Relaxed structures from a DFT study of these cases:
- an O vacancy with added NH near the interface of amorphous SiO2 on amorphous InGaZnO4 (model 2)
- an O vacancy near the interface of amorphous SiO2 on amorphous InGaZnO4 (model 2)

They can include metastable forms and reference structures, such as a clean host or a free molecule. Learned potentials proposed many of the starting structures, and made any amorphous part.

A periodic cell (Ga20HIn20NO149Si35Zn20), relaxed in r2SCAN:
246
Lattice="11 0 0 0 11 0 0 0 26.7144" pbc="T T T"
O 6.978 1.447 0.147
In 8.402 5.789 0.09
In 10.992 9.029 0.057
Zn 9.018 1.146 0.222
O 3.519 9.049 0.155
O 7.238 3.953 0.53
Zn 10.713 3.506 0.618
O 6.71 6.913 0.741
O 6.793 9.488 0.902
Zn 5.892 0.177 0.992
O 9.74 10.534 0.983
Ga 2.537 10.519 1.106
Zn 2.659 7.561 1.241
O 9.727 7.791 1.275
Zn 2.343 2.548 1.722
O 3.953 6.236 1.683
O 4.221 0.05 1.794
O 9.52 2.393 1.773
O 1.431 9.174 1.811
O 1.004 4.071 2.021
O 9.071 5.319 2.084
O 1.615 0.847 2.155
Zn 10.707 6.543 2.337
In 8.488 9.213 2.254
Zn 10.553 0.722 2.438
In 7.879 3.426 2.568
In 5.715 6.657 2.584
O 1.484 6.832 2.939
O 3.528 3.324 2.954
In 2.833 5.24 3.184
O 6.585 1.989 3.347
O 7.463 7.634 3.453
Ga 4.546 10.261 3.463
O 8.926 10.799 3.528
O 6.738 5.062 3.635
Ga 1.617 8.592 3.634
O 3.522 8.752 3.701
In 0.058 3.607 3.809
Ga 8.482 5.974 3.82
O 6.346 10.173 3.753
Zn 4.801 2.389 4.018
O 0.139 1.631 4.238
Zn 1.901 0.833 4.266
Ga 7.344 0.648 4.404
O 9.125 4.055 4.373
O 4.426 6.259 4.409
O 10.063 6.729 4.395
O 3.841 0.624 4.489
O 0.902 10.014 4.617
Zn 10.073 0.082 5.143
O 1.538 4.646 5.078
Zn 6.868 8.671 5.114
Ga 5.712 5.142 5.32
Ga 3.708 7.716 5.449
O 1.785 7.788 5.535
O 8.602 1.313 5.628
O 4.548 3.644 5.591
O 5.013 9.013 5.966
In 0.253 6.354 6.079
O 6.622 6.733 6.124
O 8.291 9.559 6.1
O 6.149 0.964 6.222
Ga 2.753 3.62 6.152
O 2.345 1.802 6.276
In 8.972 3.219 6.357
O 7.017 4.225 6.399
In 4.278 0.079 6.514
Ga 1.075 9.489 6.467
O 10.968 10.974 6.929
O 9.51 5.315 7.031
O 3.948 6.669 7.026
Zn 6.115 2.685 7.242
Zn 7.827 0.373 7.279
O 10.847 3.012 7.321
Ga 7.702 5.797 7.324
O 2.676 9.883 7.266
Ga 0.871 1.491 7.412
O 10.858 8.317 7.434
Zn 5.54 7.742 7.49
Ga 9.038 8.835 7.577
O 2.803 4.112 7.915
O 8.02 2.259 8.112
O 1.019 6.069 8.161
Ga 2.942 5.961 8.368
O 8.219 7.385 8.356
Zn 10.762 4.562 8.469
O 4.42 0.603 8.589
O 8.35 10.117 8.785
Zn 3.336 2.501 8.905
O 5.394 3.069 8.977
O 1.653 1.453 9.081
O 7.149 5.27 9.065
O 5.404 8.713 9.064
Ga 0.634 7.807 9.224
In 3.527 9.694 9.172
O 2.542 7.714 9.527
Ga 8.598 2.686 9.79
O 4.133 5.74 9.829
Ga 8.688 6.172 9.836
Ga 5.63 4.639 9.92
O 0.482 9.566 10.024
Zn 9.819 10.577 10.013
O 9.966 1.504 10.136
H 1.233 4.411 10.105
O 9.475 4.384 10.073
O 10.321 7.052 10.258
In 7.025 8.946 10.303
In 5.332 1.336 10.389
Ga 0.683 2.032 10.522
O 3.779 2.621 10.881
N 1.105 3.846 10.944
O 7.365 2.142 11.095
O 3.473 10.566 11.051
Ga 3.701 7.061 11.157
O 7.874 7.131 11.194
O 6.091 10.617 11.311
O 8.726 9.744 11.525
O 5.931 4.743 11.745
In 1.548 10.123 11.727
Ga 2.841 3.868 11.756
O 5.298 7.865 11.882
Zn 10.66 4.7 11.976
O 0.913 1.116 12.1
O 3.064 5.669 12.312
In 9.658 7.962 12.259
O 2.687 8.251 12.264
In 7.621 0.384 12.464
Zn 6.945 3.389 12.666
In 6.692 6.416 12.788
In 4.389 9.651 12.751
O 10.767 6.334 12.91
Zn 1.479 7.036 13.192
O 0.306 9.089 13.296
O 6.21 1.847 13.504
O 2.695 3.376 13.519
O 8.105 4.737 13.532
O 10.369 3.465 13.644
O 8.158 7.604 13.847
O 2.462 10.492 13.791
O 8.998 0.722 13.856
In 0.986 2.099 13.905
O 5.631 10.479 14.172
In 3.507 5.09 14.323
O 5.324 6.23 14.45
Si 1.154 9.864 14.479
Si 9.19 4.101 14.591
Si 5.638 0.988 14.766
O 0.193 0.082 15.002
O 2.185 6.507 15.106
Si 9.55 10.995 15.154
O 4.186 1.516 15.266
O 8.3 3.041 15.444
Si 8.181 8.123 15.378
O 8.997 9.505 15.362
O 4.045 8.244 15.633
Si 5.325 7.253 15.741
O 1.657 2.45 15.765
O 9.866 5.018 15.769
O 6.62 8.175 15.845
O 1.452 8.924 15.751
O 6.63 1.132 16.057
Si 2.536 7.778 16.067
Si 3.188 2.406 16.154
O 3.906 3.98 16.183
O 9.225 0.809 16.503
Si 8.005 1.864 16.504
O 8.879 7.238 16.517
O 5.105 6.232 16.984
Si 9.412 5.839 17.093
Si 4.667 4.751 17.455
O 2.557 7.532 17.648
O 3.197 1.956 17.695
O 5.931 3.898 17.892
O 8.253 5.072 17.925
O 7.987 2.425 18.018
O 10.573 6.175 18.171
O 0.765 0.79 18.416
Si 7.418 3.836 18.537
O 3.635 4.842 18.667
Si 2.035 1.78 18.798
Si 2.582 7.929 19.216
O 1.409 3.196 19.266
O 9.877 9.782 19.259
O 2.998 9.466 19.475
Si 10.864 0.061 19.566
Si 10.862 6.554 19.727
O 1.134 7.543 19.796
O 2.897 1.093 19.991
O 3.651 7.051 20.032
O 7.386 3.869 20.147
Si 3.801 5.459 20.165
O 9.929 1.145 20.352
O 9.689 7.433 20.441
O 0.133 5.154 20.519
Si 2.561 10.615 20.543
Si 9.293 8.998 20.604
O 0.963 10.517 20.64
Si 1.266 3.996 20.667
O 5.268 5.244 20.728
O 2.662 4.742 21.049
O 7.699 9.061 20.961
Si 6.498 4.447 21.377
Si 9.394 0.6 21.793
O 0.99 2.866 21.79
O 9.822 9.988 21.837
O 7.771 0.55 21.89
O 3.191 10.487 21.995
O 5.862 3.245 22.247
Si 7.241 10.024 22.219
O 7.34 5.472 22.264
O 5.65 9.885 22.317
O 10.037 1.525 22.946
Si 4.403 10.614 23.03
Si 0.464 2.267 23.186
O 4.878 1.109 23.399
O 9.619 4.99 23.409
O 8.809 7.41 23.365
Si 8.26 5.884 23.525
Si 5.305 2.64 23.617
O 7.843 9.743 23.707
O 1.384 1.216 24.029
O 3.949 3.373 24.183
O 0.478 3.485 24.234
O 0.936 6.013 24.285
Si 8.869 8.674 24.379
O 3.891 9.921 24.385
Si 10.778 4.897 24.505
O 6.462 2.836 24.749
O 3.21 7.355 24.809
O 10.31 9.173 24.832
O 7.555 5.644 24.929
Si 2.052 6.379 25.398
Si 3.996 8.662 25.381
O 5.578 8.321 25.453
Si 1.206 1.266 25.656
Si 3.46 3.528 25.717
O 8.157 8.195 25.787
O 2.75 4.964 25.919
O 10.234 4.909 26.054
O 10.785 1.829 26.193
O 2.378 2.365 26.253
O 1.536 10.807 26.261
Si 6.367 2.911 26.37
Si 6.736 8.257 26.545
O 1.297 7.151 26.602
O 4.76 3.179 26.666

A periodic cell (Ga20HIn20NO149Si35Zn20, charge +2), relaxed in r2SCAN:
246
Lattice="11 0 0 0 11 0 0 0 26.7144" pbc="T T T"
In 0.005 9.027 0.007
In 8.42 5.81 0.075
O 3.553 9.021 0.139
Zn 9.028 1.164 0.209
O 7.002 1.476 0.154
Zn 10.752 3.511 0.603
O 7.25 3.976 0.553
O 6.711 6.911 0.728
Zn 5.889 0.16 0.873
O 6.799 9.482 0.872
O 9.749 10.536 0.949
Ga 2.572 10.487 1.05
Zn 2.694 7.533 1.206
O 9.753 7.793 1.248
O 4.247 0.053 1.747
Zn 2.397 2.542 1.685
O 3.975 6.203 1.685
O 9.578 2.404 1.807
O 1.468 9.158 1.785
O 1.054 4.067 2.012
O 1.641 0.832 2.092
O 9.104 5.342 2.089
In 8.509 9.218 2.202
Zn 10.753 6.543 2.278
Zn 10.598 0.705 2.38
In 7.936 3.463 2.565
In 5.749 6.633 2.568
O 1.504 6.812 2.951
O 3.489 3.265 3.052
In 2.857 5.218 3.164
O 6.651 2.037 3.378
O 7.487 7.65 3.427
Ga 4.608 10.263 3.406
O 8.995 10.788 3.505
Ga 1.682 8.579 3.585
O 6.805 5.078 3.674
O 3.593 8.743 3.663
O 6.403 10.201 3.73
In 0.107 3.562 3.786
Ga 8.532 6.014 3.813
Zn 4.87 2.396 4.019
Zn 1.985 0.776 4.099
Ga 7.438 0.658 4.334
O 0.255 1.6 4.256
O 3.89 0.613 4.449
O 9.209 4.088 4.396
O 4.504 6.248 4.405
O 10.08 6.799 4.419
O 0.972 9.996 4.577
Zn 10.144 0.092 5.098
O 1.609 4.635 5.071
Zn 6.909 8.692 5.052
Ga 5.799 5.176 5.359
Ga 3.786 7.71 5.404
O 1.872 7.786 5.527
O 8.648 1.303 5.614
O 4.647 3.653 5.642
O 5.059 9.019 5.941
In 0.316 6.347 6.011
Ga 2.84 3.605 6.1
O 8.311 9.52 6.101
O 6.783 6.747 6.184
O 6.177 0.952 6.274
In 9.04 3.229 6.348
O 2.555 1.777 6.379
Ga 1.153 9.466 6.401
In 4.284 0.118 6.489
O 7.093 4.242 6.466
O 0.021 10.93 6.899
O 4.127 6.618 6.985
O 10.991 2.983 7.055
Zn 7.867 0.337 7.229
Zn 6.153 2.669 7.232
O 9.666 5.306 7.174
Ga 0.947 1.445 7.267
O 2.716 9.877 7.28
Ga 7.849 5.771 7.37
Zn 5.643 7.799 7.436
O 10.915 8.33 7.431
Ga 9.081 8.764 7.53
O 2.704 4.106 7.906
O 1.27 6.228 8.035
O 8.12 2.241 8.093
Zn 0.495 4.417 8.219
Ga 3.122 5.944 8.316
O 8.318 7.359 8.511
O 4.389 0.65 8.622
O 8.458 10.079 8.741
Zn 3.308 2.453 8.847
O 1.489 1.553 9.043
O 5.395 3.049 8.97
O 5.512 8.736 9.037
Ga 0.87 7.864 9.085
O 7.369 5.103 9.165
In 3.637 9.731 9.159
O 2.739 7.765 9.563
Ga 8.508 2.754 9.771
Ga 5.733 4.611 9.832
O 4.247 5.718 9.822
Zn 10.055 10.409 9.769
Ga 8.913 6.058 9.871
O 0.751 9.589 9.988
O 0.047 3.905 10.111
O 10.605 6.96 10.12
In 7.195 8.82 10.209
O 9.67 1.296 10.356
Ga 0.399 2.045 10.388
N 9.604 4.243 10.441
In 5.232 1.306 10.527
O 3.602 2.647 10.818
H 10.934 6.67 11.037
O 7.249 2.257 11.076
Ga 3.739 7.146 11.124
O 3.664 10.686 11.075
O 8.056 6.956 11.294
O 6.349 10.588 11.254
O 8.946 9.579 11.389
O 5.695 4.596 11.792
O 5.438 7.811 11.766
In 1.702 10.293 11.761
In 8.155 0.478 11.889
O 0.9 1.294 11.938
Ga 3.729 4.074 11.87
Zn 10.026 4.69 12.328
O 3.077 5.808 12.271
O 2.851 8.46 12.313
O 10.881 6.426 12.553
In 9.544 8.037 12.628
In 4.739 9.663 12.599
Zn 6.893 3.234 12.82
In 6.616 6.309 12.77
Zn 1.521 7.272 13.159
O 5.644 1.952 13.3
O 0.337 9.093 13.319
O 2.905 3.514 13.416
O 8.181 4.506 13.544
O 8.508 0.639 13.841
In 1.29 2.115 13.781
O 10.47 3.422 13.756
O 2.069 10.953 13.82
O 8.098 7.251 13.976
O 5.349 10.536 14.283
In 3.264 5.229 14.448
O 5.19 6.284 14.417
Si 0.929 10.064 14.532
Si 5.328 1.106 14.65
Si 9.262 3.954 14.733
O 10.802 0.127 15.002
O 1.985 6.72 15.086
O 8.951 9.291 15.061
Si 9.188 10.901 15.078
O 3.877 1.564 15.241
Si 8.072 7.987 15.434
O 8.467 2.88 15.592
O 3.95 8.309 15.619
O 1.564 2.801 15.655
Si 5.211 7.308 15.72
O 9.82 5.075 15.773
O 6.519 8.224 15.784
O 1.426 9.179 15.776
O 6.311 1.468 15.903
Si 2.43 7.962 16.087
Si 3.045 2.554 16.176
O 3.845 4.079 16.212
O 8.656 0.435 16.492
Si 7.753 1.771 16.533
O 8.713 7.195 16.659
O 5.023 6.313 16.977
Si 9.383 5.81 17.17
Si 4.63 4.828 17.483
O 2.45 7.649 17.649
O 3.01 2.046 17.679
O 5.922 3.998 17.853
O 8.337 4.901 17.979
O 7.772 2.294 18.053
O 10.556 6.22 18.194
O 0.641 0.874 18.438
Si 7.358 3.766 18.57
O 3.612 4.876 18.7
Si 1.908 1.857 18.835
Si 2.528 7.997 19.241
O 1.31 3.28 19.299
O 9.814 9.832 19.274
O 2.946 9.53 19.503
Si 10.781 0.116 19.604
Si 10.819 6.606 19.767
O 1.094 7.588 19.836
O 2.817 1.165 19.981
O 3.622 7.102 20.002
O 7.291 3.828 20.165
Si 3.759 5.513 20.198
O 9.845 1.189 20.398
O 9.627 7.479 20.439
O 0.064 5.217 20.574
Si 9.232 9.042 20.617
Si 2.504 10.69 20.559
Si 1.201 4.065 20.714
O 0.906 10.584 20.655
O 5.218 5.282 20.777
O 7.641 9.104 20.967
O 2.599 4.817 21.07
Si 6.438 4.447 21.402
Si 9.338 0.628 21.845
O 0.945 2.915 21.819
O 9.77 10.016 21.856
O 7.718 0.577 21.962
O 3.149 10.59 22.005
Si 7.186 10.042 22.243
O 5.804 3.239 22.26
O 7.329 5.446 22.267
O 5.595 9.904 22.322
O 10.013 1.539 22.992
Si 4.362 10.639 23.045
Si 0.441 2.282 23.209
O 8.797 7.397 23.348
O 9.613 4.979 23.419
O 4.869 1.104 23.485
Si 8.25 5.871 23.521
Si 5.289 2.643 23.647
O 7.794 9.718 23.721
O 1.381 1.226 24.027
O 3.937 3.388 24.204
O 0.471 3.481 24.28
O 0.934 6.01 24.28
Si 8.855 8.663 24.358
O 3.841 9.895 24.371
Si 10.773 4.9 24.513
O 6.455 2.869 24.765
O 3.226 7.317 24.806
O 10.296 9.177 24.799
O 7.55 5.637 24.93
Si 2.051 6.364 25.392
O 5.591 8.319 25.414
Si 4.005 8.636 25.351
Si 1.217 1.256 25.651
Si 3.46 3.531 25.735
O 8.172 8.171 25.782
O 2.726 4.952 25.95
O 10.244 4.924 26.071
O 10.806 1.82 26.22
O 1.542 10.783 26.232
O 2.398 2.343 26.268
Si 6.374 2.941 26.384
Si 6.739 8.246 26.516
O 1.304 7.15 26.596
O 4.762 3.196 26.695

A periodic cell (Ga20HIn20NO149Si35Zn20, charge +2), relaxed in r2SCAN:
246
Lattice="11 0 0 0 11 0 0 0 26.7144" pbc="T T T"
O 7.017 1.448 0.142
In 8.457 5.798 0.071
O 3.56 9.019 0.133
Zn 9.045 1.114 0.188
O 7.258 3.963 0.546
Zn 10.751 3.47 0.604
O 6.752 6.907 0.736
Zn 5.907 0.146 0.899
O 6.835 9.472 0.885
O 9.782 10.489 0.93
Ga 2.585 10.481 1.062
Zn 2.728 7.531 1.228
O 9.791 7.726 1.211
Zn 2.389 2.54 1.683
O 4.021 6.207 1.702
O 4.266 0.021 1.771
O 9.57 2.348 1.775
O 1.482 9.15 1.801
O 1.04 4.058 2.019
O 1.659 0.823 2.108
O 9.116 5.303 2.076
In 8.562 9.149 2.178
Zn 10.806 6.487 2.26
Zn 10.622 0.678 2.365
In 7.947 3.437 2.538
In 5.792 6.623 2.587
O 3.518 3.26 3.016
O 1.554 6.804 2.951
In 2.906 5.212 3.182
O 6.661 1.991 3.329
Ga 4.612 10.252 3.442
O 7.529 7.623 3.452
O 9.04 10.723 3.481
Ga 1.688 8.573 3.605
O 6.822 5.059 3.698
O 3.592 8.74 3.704
In 0.133 3.557 3.815
Ga 8.568 5.973 3.805
O 6.408 10.161 3.764
Zn 4.886 2.376 4.007
Zn 1.986 0.781 4.14
Ga 7.493 0.606 4.228
O 0.235 1.583 4.245
O 9.197 4.036 4.359
O 4.522 6.249 4.439
O 10.151 6.731 4.353
O 3.901 0.611 4.473
O 0.973 9.988 4.612
Zn 10.156 0.069 5.111
O 1.637 4.625 5.069
Zn 6.914 8.656 5.094
Ga 5.803 5.15 5.378
Ga 3.787 7.703 5.441
O 8.608 1.242 5.575
O 4.651 3.628 5.595
O 1.87 7.782 5.552
In 0.365 6.322 5.988
O 5.062 9.01 5.98
Ga 2.858 3.577 6.106
O 8.346 9.46 6.128
O 2.483 1.756 6.35
In 8.969 3.184 6.289
O 6.736 6.743 6.252
O 6.139 0.944 6.39
Ga 1.153 9.484 6.445
In 4.258 0.13 6.532
O 7.063 4.228 6.528
O 0.02 10.958 6.935
O 10.937 3.055 7.02
O 9.61 5.377 6.997
O 4.065 6.634 7.048
Zn 7.841 0.276 7.213
Ga 0.887 1.522 7.297
Zn 6.159 2.635 7.344
O 2.725 9.859 7.312
Ga 7.829 5.782 7.412
Zn 5.581 7.803 7.497
O 10.955 8.33 7.488
Ga 9.106 8.722 7.574
O 2.861 4.049 7.887
O 8.133 2.19 8.061
O 1.206 6.123 8.127
Zn 10.988 4.533 8.274
Ga 3.078 5.848 8.338
O 8.361 7.324 8.586
O 4.328 0.684 8.685
O 8.489 10.057 8.761
Zn 3.283 2.438 8.904
O 1.411 1.667 9.076
O 5.45 3.008 9.108
Ga 0.897 7.846 9.133
O 5.48 8.708 9.127
O 7.42 5.071 9.208
In 3.605 9.769 9.216
O 2.763 7.755 9.597
Ga 8.596 2.729 9.715
Zn 10.128 10.389 9.745
N 9.845 4.233 9.922
Ga 5.78 4.602 9.898
O 4.185 5.618 9.903
Ga 8.951 6.021 9.987
O 0.842 9.607 10.016
O 10.616 7.031 10.234
In 7.231 8.809 10.23
O 9.722 1.267 10.34
Ga 0.424 2.058 10.522
In 5.223 1.358 10.647
O 0.032 3.892 10.804
O 3.516 2.674 10.883
O 7.379 2.287 11.08
H 0.021 6.7 11.104
Ga 3.826 7.222 11.116
O 3.697 10.746 11.139
O 6.404 10.604 11.259
O 8.089 6.907 11.369
O 8.997 9.537 11.387
Ga 3.578 4.242 11.7
In 8.247 0.472 11.849
O 5.658 4.607 11.824
O 5.52 7.812 11.802
In 1.744 10.315 11.848
O 0.847 1.211 12.044
O 3.164 5.949 12.319
O 2.942 8.554 12.341
O 0.098 6.501 12.615
In 9.592 7.977 12.624
In 4.852 9.689 12.595
Zn 0.339 4.635 12.655
Zn 6.876 3.227 12.76
In 6.659 6.248 12.862
O 5.577 1.897 13.071
O 2.227 3.829 13.122
Zn 1.636 7.463 13.244
O 0.328 9.144 13.373
O 7.955 4.503 13.681
O 8.41 0.456 13.841
O 10.373 3.382 13.761
In 1.157 2.033 13.921
O 8.149 7.265 14.007
O 2.013 10.994 13.99
O 5.195 10.62 14.326
In 3.189 5.227 14.41
O 5.127 6.309 14.437
Si 5.248 1.208 14.513
Si 0.854 10.085 14.636
Si 9.168 3.985 14.692
O 3.814 1.859 14.995
O 10.712 0.159 15.087
O 1.975 6.746 15.12
Si 9.097 10.836 15.133
O 9.026 9.218 15.253
Si 8.05 7.954 15.482
O 8.562 2.835 15.627
O 1.584 3.036 15.639
O 3.894 8.387 15.611
O 6.231 1.68 15.725
O 9.775 5.118 15.71
Si 5.158 7.385 15.694
O 6.481 8.289 15.686
O 1.337 9.169 15.864
Si 3.051 2.688 16.14
Si 2.401 7.986 16.128
O 3.869 4.188 16.201
O 8.431 0.386 16.48
Si 7.658 1.8 16.471
O 8.496 7.071 16.735
O 4.981 6.458 17.004
Si 9.382 5.774 17.159
Si 4.679 4.948 17.467
O 3.035 1.998 17.564
O 6.038 4.199 17.745
O 2.463 7.641 17.677
O 7.6 2.252 18.013
O 8.54 4.743 18.053
O 10.579 6.297 18.114
O 0.684 0.851 18.395
Si 7.374 3.755 18.551
O 3.7 4.857 18.713
Si 1.962 1.829 18.767
O 1.378 3.253 19.24
O 9.88 9.81 19.247
Si 2.545 7.983 19.267
O 2.973 9.511 19.525
Si 10.822 0.111 19.578
Si 10.831 6.598 19.711
O 2.899 1.146 19.892
O 1.11 7.569 19.854
O 3.642 7.085 20.017
O 7.233 3.797 20.139
Si 3.781 5.499 20.216
O 9.861 1.177 20.351
O 9.638 7.459 20.401
O 0.067 5.175 20.467
Si 2.554 10.707 20.543
Si 9.265 9.028 20.583
O 0.954 10.638 20.649
Si 1.212 4.035 20.655
O 5.214 5.282 20.855
O 7.673 9.098 20.933
O 2.592 4.802 21.042
Si 6.441 4.411 21.415
Si 9.364 0.617 21.805
O 0.955 2.888 21.766
O 9.807 10.007 21.815
O 7.746 0.565 21.927
O 3.2 10.654 21.989
Si 7.218 10.029 22.215
O 5.817 3.19 22.258
O 7.371 5.383 22.267
O 5.626 9.887 22.304
O 10.039 1.526 22.951
Si 4.401 10.622 23.044
Si 0.47 2.263 23.173
O 8.8 7.382 23.326
O 9.658 4.976 23.41
O 4.928 1.062 23.538
Si 8.283 5.847 23.515
Si 5.318 2.614 23.659
O 7.836 9.713 23.69
O 1.399 1.202 24.004
O 3.956 3.352 24.203
O 0.512 3.464 24.24
O 0.973 5.99 24.293
Si 8.877 8.645 24.339
O 3.844 9.844 24.334
Si 10.812 4.876 24.507
O 6.487 2.871 24.764
O 3.267 7.281 24.824
O 10.328 9.136 24.777
O 7.59 5.623 24.928
Si 2.088 6.334 25.409
O 5.614 8.325 25.427
Si 4.024 8.618 25.352
Si 1.229 1.233 25.631
Si 3.48 3.495 25.734
O 8.19 8.175 25.767
O 2.758 4.92 25.963
O 10.274 4.885 26.061
O 10.814 1.794 26.188
O 1.56 10.767 26.231
O 2.404 2.319 26.259
Si 6.394 2.916 26.382
Si 6.767 8.242 26.521
O 1.344 7.125 26.612
O 4.78 3.15 26.691
In 0.042 8.993 26.701

A periodic cell (Ga20HIn20NO149Si35Zn20), relaxed in r2SCAN:
246
Lattice="11 0 0 0 11 0 0 0 26.7144" pbc="T T T"
In 8.406 5.804 0.098
In 10.996 9.042 0.066
O 3.519 9.06 0.145
O 6.997 1.461 0.16
Zn 9.03 1.172 0.253
O 7.254 3.962 0.531
Zn 10.734 3.527 0.609
O 6.706 6.924 0.732
O 6.805 9.502 0.907
Zn 5.911 0.195 1.011
O 9.748 10.555 1.005
Ga 2.548 10.518 1.111
Zn 2.665 7.566 1.238
O 9.727 7.815 1.279
Zn 2.364 2.537 1.733
O 3.966 6.248 1.673
O 4.233 0.052 1.795
O 9.555 2.426 1.807
O 1.44 9.174 1.815
O 1.035 4.066 2.003
O 9.084 5.336 2.093
O 1.627 0.842 2.163
In 8.493 9.243 2.272
Zn 10.705 6.578 2.353
Zn 10.567 0.722 2.463
In 7.895 3.456 2.591
In 5.727 6.67 2.583
O 3.564 3.334 2.932
O 1.494 6.83 2.934
In 2.844 5.238 3.166
O 6.606 2.009 3.349
O 7.48 7.659 3.442
Ga 4.571 10.274 3.467
O 6.756 5.084 3.638
Ga 1.627 8.586 3.641
O 8.932 10.833 3.557
O 3.536 8.767 3.695
In 0.035 3.591 3.757
Ga 8.497 5.994 3.844
O 6.372 10.213 3.762
Zn 4.826 2.41 4.01
Zn 1.91 0.813 4.271
O 0.163 1.633 4.255
O 9.148 4.086 4.408
O 4.445 6.269 4.39
O 10.079 6.773 4.393
O 3.856 0.644 4.481
Ga 7.361 0.703 4.453
O 0.908 10.008 4.618
O 1.547 4.607 5.045
Zn 6.915 8.713 5.105
Zn 10.065 0.11 5.167
Ga 5.726 5.172 5.333
Ga 3.731 7.731 5.429
O 1.8 7.779 5.533
O 4.557 3.653 5.586
O 8.637 1.401 5.668
O 5.028 9.039 5.95
Ga 2.755 3.578 6.109
In 0.261 6.275 6.059
O 6.694 6.798 6.075
O 8.316 9.609 6.136
O 6.173 0.985 6.219
O 2.346 1.771 6.295
O 7.032 4.272 6.402
In 4.295 0.093 6.496
In 9.069 3.3 6.472
Ga 1.081 9.473 6.46
O 10.964 10.966 6.927
O 9.539 5.354 7.029
O 4.079 6.637 6.967
Zn 6.149 2.728 7.234
O 2.689 9.88 7.239
Zn 7.857 0.419 7.302
Ga 7.766 5.871 7.284
Ga 0.853 1.482 7.428
O 10.931 3.074 7.495
Zn 5.614 7.786 7.455
O 10.875 8.365 7.519
Ga 9.042 8.87 7.624
O 2.803 4.048 7.894
O 1.228 6.122 7.981
O 8.02 2.287 8.146
Ga 3.062 5.898 8.254
O 8.243 7.421 8.403
O 4.414 0.628 8.573
O 8.296 10.129 8.831
Zn 3.272 2.419 8.878
Zn 0.472 4.46 8.853
O 5.4 3.082 8.973
O 7.107 5.34 8.995
O 5.367 8.717 9.04
O 1.628 1.25 9.096
In 3.523 9.736 9.147
Ga 0.626 7.665 9.167
O 2.487 7.836 9.599
O 4.145 5.793 9.768
Ga 8.668 6.021 9.845
Ga 8.516 2.612 9.869
Ga 5.628 4.662 9.878
O 10.514 6.386 9.907
O 9.908 1.433 10.126
Zn 9.674 10.554 10.155
In 6.955 8.924 10.312
In 5.269 1.389 10.39
Ga 0.642 1.95 10.491
O 0.018 9.105 10.488
O 8.976 4.26 10.591
N 0.914 3.801 10.695
O 3.685 2.674 10.826
O 3.331 10.583 11.025
O 7.252 2.018 11.136
Ga 3.688 7.097 11.1
O 8.035 7.169 11.182
H 10.873 6.386 11.277
O 5.922 10.606 11.308
Ga 2.588 3.923 11.555
O 8.508 9.81 11.64
O 5.936 4.776 11.699
In 1.481 10.021 11.734
O 5.345 7.859 11.82
Zn 10.445 4.336 11.908
O 0.778 0.996 12.082
O 2.957 5.696 12.2
O 10.845 6.384 12.337
In 9.617 8.174 12.319
O 2.751 8.276 12.312
In 7.391 0.364 12.594
Zn 6.972 3.408 12.577
In 6.751 6.407 12.73
In 4.37 9.691 12.69
Zn 1.5 7.031 13.153
O 2.553 3.412 13.356
O 0.321 8.934 13.428
O 6.141 1.983 13.582
O 8.059 4.707 13.595
O 10.333 3.444 13.691
In 0.981 2.042 13.839
O 2.39 10.509 13.796
O 8.888 0.695 13.897
O 8.259 7.503 13.866
O 5.637 10.569 14.11
In 3.485 5.042 14.181
O 5.286 6.202 14.348
Si 1.133 9.851 14.54
Si 9.144 4.068 14.638
Si 5.582 1.06 14.788
O 0.124 0.051 15.002
O 2.151 6.5 15.026
Si 9.483 10.968 15.171
O 4.098 1.502 15.255
O 8.983 9.453 15.348
Si 8.174 8.073 15.383
O 8.313 3.009 15.533
Si 5.301 7.207 15.649
O 4.027 8.205 15.578
O 1.608 2.482 15.698
O 6.586 8.15 15.715
O 9.832 5.053 15.757
O 1.475 8.939 15.821
Si 2.528 7.742 16.036
O 6.552 1.151 16.097
Si 3.124 2.43 16.133
O 3.872 3.986 16.125
O 9.141 0.727 16.548
Si 7.957 1.82 16.557
O 8.792 7.221 16.588
O 5.132 6.197 16.906
Si 9.376 5.819 17.117
Si 4.659 4.735 17.402
O 2.579 7.455 17.611
O 3.136 1.992 17.671
O 5.914 3.871 17.858
O 8.248 5.008 17.936
O 7.938 2.364 18.074
O 10.549 6.159 18.176
O 0.734 0.791 18.398
Si 7.383 3.795 18.551
O 3.644 4.846 18.628
Si 1.998 1.782 18.79
Si 2.583 7.908 19.17
O 1.376 3.193 19.27
O 9.853 9.781 19.256
O 2.995 9.451 19.412
Si 10.851 0.051 19.557
Si 10.859 6.553 19.727
O 1.13 7.542 19.749
O 2.883 1.078 19.952
O 3.646 7.045 20.008
Si 3.805 5.453 20.134
O 7.354 3.851 20.157
O 9.941 1.143 20.357
O 9.695 7.435 20.448
O 0.139 5.164 20.53
Si 2.564 10.592 20.497
Si 9.291 8.998 20.611
O 0.967 10.486 20.602
Si 1.263 3.997 20.672
O 5.267 5.25 20.712
O 2.671 4.731 21.018
O 7.7 9.058 20.974
Si 6.482 4.451 21.387
Si 9.401 0.601 21.797
O 0.999 2.872 21.8
O 9.831 9.99 21.836
O 7.777 0.552 21.888
O 3.206 10.467 21.945
Si 7.245 10.028 22.228
O 5.838 3.258 22.258
O 7.338 5.474 22.264
O 5.656 9.887 22.323
O 10.042 1.528 22.948
Si 4.393 10.61 23.012
Si 0.466 2.273 23.196
O 4.855 1.109 23.382
O 9.625 5.007 23.402
O 8.803 7.42 23.364
Si 8.26 5.89 23.526
Si 5.292 2.635 23.625
O 7.855 9.757 23.713
O 1.386 1.223 24.039
O 3.942 3.372 24.196
O 0.472 3.492 24.239
O 0.949 6.016 24.281
Si 8.874 8.68 24.384
O 3.865 9.911 24.357
Si 10.781 4.911 24.503
O 6.455 2.821 24.753
O 3.23 7.347 24.814
O 10.316 9.175 24.837
O 7.561 5.645 24.931
Si 2.06 6.383 25.401
O 5.587 8.359 25.449
Si 3.999 8.67 25.374
Si 1.209 1.272 25.668
Si 3.463 3.531 25.732
O 8.161 8.201 25.789
O 2.748 4.965 25.928
O 10.236 4.927 26.051
O 10.789 1.841 26.201
O 2.386 2.364 26.262
O 1.533 10.812 26.271
Si 6.377 2.919 26.377
Si 6.74 8.276 26.548
O 1.302 7.162 26.597
O 4.77 3.189 26.674
